Relaxed structures: Pm-3m NdB6(111) on Im-3m W(111)

4 cells of NdB6(111) on 7 of W(111), with [01-1] along [2-31]; the film is strained by +1.3% and +1.3% in the plane and −0.7% along its normal. The learned potential PET-MAD placed the film on the substrate, for up to three pairs of terminations. DFT then relaxed up to 6 Å on each side of the interface, with the rest of the substrate held and the rest of the film rigid, and the same atoms of each slab alone.

The interface (120 B, 20 Nd and 91 W atoms), relaxed in r2SCAN+rVV10:
231
Lattice="-2.2336 11.6064 0 -8.9346 -7.7376 0 0 0 35.84" pbc="T T F"
W -6.696 -3.872 6.742
W -8.93 -0.004 6.742
W -4.463 -0.004 6.742
W -11.163 3.865 6.742
W -6.696 3.865 6.742
W -2.229 3.865 6.742
W -4.463 7.734 6.742
W -8.928 -2.583 7.473
W -4.461 -2.583 7.473
W -6.694 1.285 7.473
W -2.227 1.286 7.473
W -8.928 5.154 7.473
W -4.461 5.154 7.473
W -2.227 9.023 7.473
W -8.93 -5.164 8.26
W -6.697 -1.295 8.26
W -2.229 -1.295 8.26
W -8.93 2.573 8.26
W -4.463 2.573 8.26
W -6.697 6.442 8.26
W -2.229 6.442 8.26
W -6.697 -3.871 9.23
W -8.931 -0.002 9.23
W -4.463 -0.002 9.23
W -11.164 3.867 9.23
W -6.697 3.867 9.23
W -2.23 3.867 9.23
W -4.463 7.735 9.23
W -8.932 -2.581 10.146
W -4.464 -2.581 10.146
W -6.698 1.288 10.146
W -2.231 1.288 10.146
W -8.932 5.157 10.146
W -4.464 5.156 10.146
W -2.231 9.025 10.146
W -8.933 -5.159 11.056
W -6.699 -1.29 11.056
W -2.232 -1.29 11.056
W -8.933 2.578 11.056
W -4.465 2.578 11.056
W -6.699 6.447 11.056
W -2.232 6.447 11.056
W -6.701 -3.869 11.979
W -8.935 0 11.979
W -4.467 0 11.979
W 0 0 11.979
W -6.701 3.869 11.979
W -2.234 3.869 11.979
W -4.467 7.738 11.979
W -8.931 -2.576 12.909
W -4.452 -2.573 12.911
W -6.699 1.289 12.896
W -2.24 1.293 12.907
W -8.935 5.157 12.905
W -4.479 5.166 12.907
W -2.234 9.012 12.907
W -8.933 -5.158 13.792
W -6.68 -1.295 13.796
W -2.234 -1.293 13.79
W -8.947 2.569 13.796
W -4.473 2.599 13.796
W -6.697 6.455 13.793
W -2.24 6.451 13.791
W -6.676 -3.861 14.675
W -8.936 -0.035 14.718
W -4.433 0.015 14.726
W -6.733 3.889 14.721
W -2.254 3.889 14.675
W -4.469 7.739 14.743
W -2.243 11.583 14.672
W -8.91 -2.6 15.631
W -6.695 1.288 15.559
W -2.225 1.321 15.626
W -8.965 5.153 15.636
W -4.423 -2.577 15.672
W -4.489 5.199 15.666
W -2.256 8.992 15.663
W -8.936 -5.159 16.426
W -6.584 -1.226 16.497
W -8.939 2.455 16.486
W -4.577 2.648 16.487
W -2.249 -1.303 16.573
W -6.682 6.434 16.572
W -2.233 6.471 16.572
W -6.63 -3.824 17.274
W -2.311 3.902 17.27
W -2.234 11.521 17.273
W -8.695 -0.136 17.365
W -4.446 0.303 17.413
W -6.95 3.731 17.382
W -4.464 7.73 17.627
B -6.703 0.237 18.483
B -7.62 1.808 18.49
B -5.802 1.824 18.487
B -2.043 0.057 18.559
B -1.164 5.579 18.56
B -7.975 5.939 18.562
B -2.842 6.011 18.762
B -6.778 7.185 18.764
B -3.794 10 18.767
B -6.158 -4.071 19.255
B -0.451 -0.378 19.255
B -2.361 4.431 19.253
Nd -4.508 -1.77 19.404
Nd -10.447 0.912 19.399
Nd -5.158 4.71 19.41
Nd -8.946 -5.153 19.47
B -8.749 -2.011 19.554
B -7.333 -0.98 19.598
B -2.845 1.152 19.555
B -4.436 1.867 19.605
B -8.354 2.962 19.605
B -8.532 4.699 19.555
B -7.159 -2.81 19.737
B -2.938 2.933 19.737
B -10.025 3.73 19.734
B -3.757 6.989 19.789
B -5.472 7.488 19.789
B -4.184 8.72 19.791
B -8.239 -2.829 21.116
B -6.829 -1.758 21.131
B -8.457 -1.094 21.064
B -3.765 0.952 21.071
B -2.377 2.014 21.118
B -4.01 2.696 21.132
B -9.284 2.918 21.131
B -7.894 3.998 21.071
B -9.505 4.673 21.117
B -4.769 6.761 21.233
B -3.484 7.959 21.236
B -5.162 8.471 21.238
Nd -6.7 1.292 21.398
Nd -5.444 -4.611 21.68
Nd -1.275 -0.723 21.667
Nd -2.241 5.305 21.675
B -9.368 -0.077 22.046
B -6.556 4.274 22.05
B -8.216 -5.909 22.079
B -8.653 -4.161 22.081
B -3.835 -2.084 22.131
B -5.502 -1.52 22.111
B -4.192 -0.342 22.052
B -9.738 1.645 22.111
B -1.014 2.322 22.078
B -4.88 3.727 22.111
B -5.227 5.452 22.13
B -2.121 8.218 22.13
B -7.939 -4.947 23.509
B -4.818 -2.247 23.549
B -3.491 -1.076 23.528
B -5.157 -0.516 23.516
B -10.357 -0.315 23.528
B -9.039 0.845 23.512
B -0.317 1.604 23.511
B -0.692 3.335 23.509
B -5.92 3.529 23.517
B -4.588 4.685 23.547
B -6.267 5.25 23.53
B -1.773 9.155 23.547
Nd -7.821 -1.938 23.953
Nd -3.353 1.931 23.953
Nd -8.937 3.866 23.953
Nd -4.47 7.734 23.953
B -6.586 -4.704 24.463
B -5.252 -3.558 24.465
B -2.119 -0.835 24.463
B -0.784 0.31 24.465
B -6.042 0.519 24.464
B -7.703 1.099 24.463
B -6.368 2.245 24.465
B -1.575 4.388 24.464
B -3.236 4.968 24.463
B -1.901 6.113 24.465
B -7.159 6.322 24.464
B -2.692 10.191 24.464
B -6.258 -3.742 25.903
B -1.791 0.126 25.903
B -7.045 0.323 25.904
B -5.705 1.478 25.906
B -7.375 2.061 25.903
B -2.577 4.192 25.904
B -1.237 5.347 25.906
B -2.908 5.929 25.903
B -8.161 6.127 25.904
B -6.821 7.282 25.906
B -3.694 9.995 25.904
B -2.354 11.15 25.906
Nd -8.933 -5.163 26.3
Nd -4.466 -1.295 26.3
Nd -10.05 0.64 26.3
Nd -5.582 4.508 26.3
B -7.164 -2.694 26.867
B -8.812 -2.127 26.87
B -7.496 -0.986 26.869
B -2.697 1.175 26.867
B -4.345 1.741 26.87
B -3.029 2.883 26.869
B -8.281 3.109 26.867
B -9.929 3.676 26.87
B -8.613 4.817 26.869
B -3.814 6.978 26.867
B -5.462 7.545 26.87
B -4.146 8.686 26.869
B -8.15 -2.88 28.349
B -6.842 -1.744 28.348
B -3.683 0.989 28.349
B -2.375 2.124 28.348
B -9.267 2.923 28.349
B -7.959 4.059 28.348
B -4.799 6.792 28.349
B -3.492 7.928 28.348
B -8.478 -1.183 28.352
B -4.011 2.686 28.352
B -9.595 4.621 28.352
B -5.128 8.489 28.352
Nd -5.593 -4.524 28.659
Nd -1.126 -0.655 28.659
Nd -6.71 1.28 28.659
Nd -2.243 5.148 28.659
B -8.33 -5.866 29.061
B -8.63 -4.279 29.062
B -3.863 -1.997 29.061
B -5.389 -1.466 29.055
B -4.162 -0.41 29.062
B -9.447 -0.063 29.061
B -9.746 1.525 29.062
B -0.922 2.402 29.055
B -4.979 3.806 29.061
B -6.506 4.337 29.055
B -5.279 5.393 29.062
B -2.039 8.206 29.055

The strained slab of Pm-3m NdB6(111) alone (120 B and 20 Nd atoms), relaxed in r2SCAN+rVV10:
140
Lattice="-2.2336 11.6064 0 -8.9346 -7.7376 0 0 0 24" pbc="T T F"
B -6.209 -3.822 6.983
B -1.741 0.046 6.983
B -7.017 0.388 6.975
B -5.791 1.45 6.983
B -7.325 1.981 6.983
B -2.55 4.257 6.975
B -1.324 5.318 6.983
B -2.858 5.85 6.983
B -8.134 6.192 6.975
B -6.908 7.253 6.983
B -3.667 10.06 6.975
B -2.44 11.122 6.983
Nd -8.942 -5.159 7.475
Nd -4.475 -1.29 7.475
Nd -10.059 0.645 7.475
Nd -5.592 4.513 7.475
B -7.164 -2.712 7.722
B -8.821 -2.137 7.722
B -7.498 -0.998 7.711
B -2.697 1.157 7.722
B -4.354 1.732 7.722
B -3.03 2.871 7.711
B -8.281 3.091 7.722
B -9.938 3.666 7.722
B -8.614 4.805 7.711
B -3.813 6.96 7.722
B -5.47 7.535 7.722
B -4.147 8.674 7.711
B -8.16 -2.906 9.174
B -6.825 -1.75 9.173
B -8.491 -1.172 9.173
B -3.693 0.963 9.174
B -2.358 2.119 9.173
B -4.024 2.697 9.173
B -9.277 2.898 9.174
B -7.942 4.053 9.173
B -9.608 4.631 9.173
B -4.81 6.766 9.174
B -3.475 7.922 9.173
B -5.141 8.5 9.173
Nd -5.59 -4.518 9.735
Nd -1.122 -0.649 9.735
Nd -6.706 1.285 9.735
Nd -2.239 5.154 9.735
B -8.266 -5.937 10.125
B -8.608 -4.197 10.124
B -3.799 -2.069 10.125
B -5.483 -1.487 10.126
B -4.14 -0.328 10.124
B -9.383 -0.134 10.125
B -9.724 1.606 10.124
B -1.016 2.382 10.126
B -4.916 3.735 10.125
B -6.6 4.316 10.126
B -5.257 5.475 10.124
B -2.132 8.185 10.126
B -7.937 -4.967 11.556
B -4.804 -2.254 11.556
B -3.469 -1.098 11.556
B -5.144 -0.521 11.557
B -9.054 0.836 11.556
B -0.337 1.614 11.556
B -0.677 3.347 11.557
B -5.921 3.549 11.556
B -4.586 4.705 11.556
B -6.261 5.282 11.557
B -1.454 7.418 11.556
B -1.793 9.151 11.557
Nd -7.821 -1.934 11.981
Nd -3.354 1.935 11.981
Nd -8.938 3.869 11.981
Nd -4.47 7.738 11.981
B -6.587 -4.701 12.491
B -5.252 -3.555 12.493
B -2.119 -0.832 12.491
B -0.785 0.314 12.493
B -6.043 0.522 12.492
B -7.704 1.102 12.491
B -6.369 2.248 12.493
B -1.575 4.391 12.492
B -3.236 4.971 12.491
B -1.901 6.117 12.493
B -7.159 6.325 12.492
B -2.692 10.194 12.492
B -6.259 -3.739 13.931
B -1.792 0.13 13.931
B -7.045 0.327 13.932
B -5.705 1.482 13.934
B -7.376 2.064 13.931
B -2.578 4.196 13.932
B -1.238 5.351 13.934
B -2.909 5.933 13.931
B -8.162 6.13 13.932
B -6.822 7.285 13.934
B -3.694 9.999 13.932
B -2.355 11.154 13.934
Nd -8.933 -5.16 14.328
Nd -4.466 -1.291 14.328
Nd -10.05 0.643 14.328
Nd -5.583 4.512 14.328
B -7.165 -2.691 14.895
B -8.813 -2.124 14.898
B -7.496 -0.983 14.896
B -2.697 1.178 14.895
B -4.346 1.745 14.898
B -3.029 2.886 14.896
B -8.281 3.112 14.895
B -9.93 3.679 14.898
B -8.613 4.821 14.896
B -3.814 6.981 14.895
B -5.462 7.548 14.898
B -4.146 8.689 14.896
B -8.15 -2.877 16.377
B -6.843 -1.741 16.375
B -8.479 -1.179 16.38
B -3.683 0.992 16.377
B -2.375 2.128 16.375
B -4.011 2.69 16.38
B -9.267 2.926 16.377
B -7.96 4.062 16.375
B -9.595 4.624 16.38
B -4.8 6.795 16.377
B -3.492 7.931 16.375
B -5.128 8.493 16.38
Nd -5.593 -4.52 16.686
Nd -1.126 -0.651 16.686
Nd -6.71 1.283 16.686
Nd -2.243 5.152 16.686
B -8.33 -5.862 17.089
B -8.63 -4.275 17.09
B -3.863 -1.994 17.089
B -5.39 -1.463 17.083
B -4.163 -0.406 17.09
B -9.447 -0.059 17.089
B -9.747 1.528 17.09
B -0.922 2.406 17.083
B -4.98 3.809 17.089
B -6.506 4.34 17.083
B -5.28 5.397 17.09
B -2.039 8.209 17.083
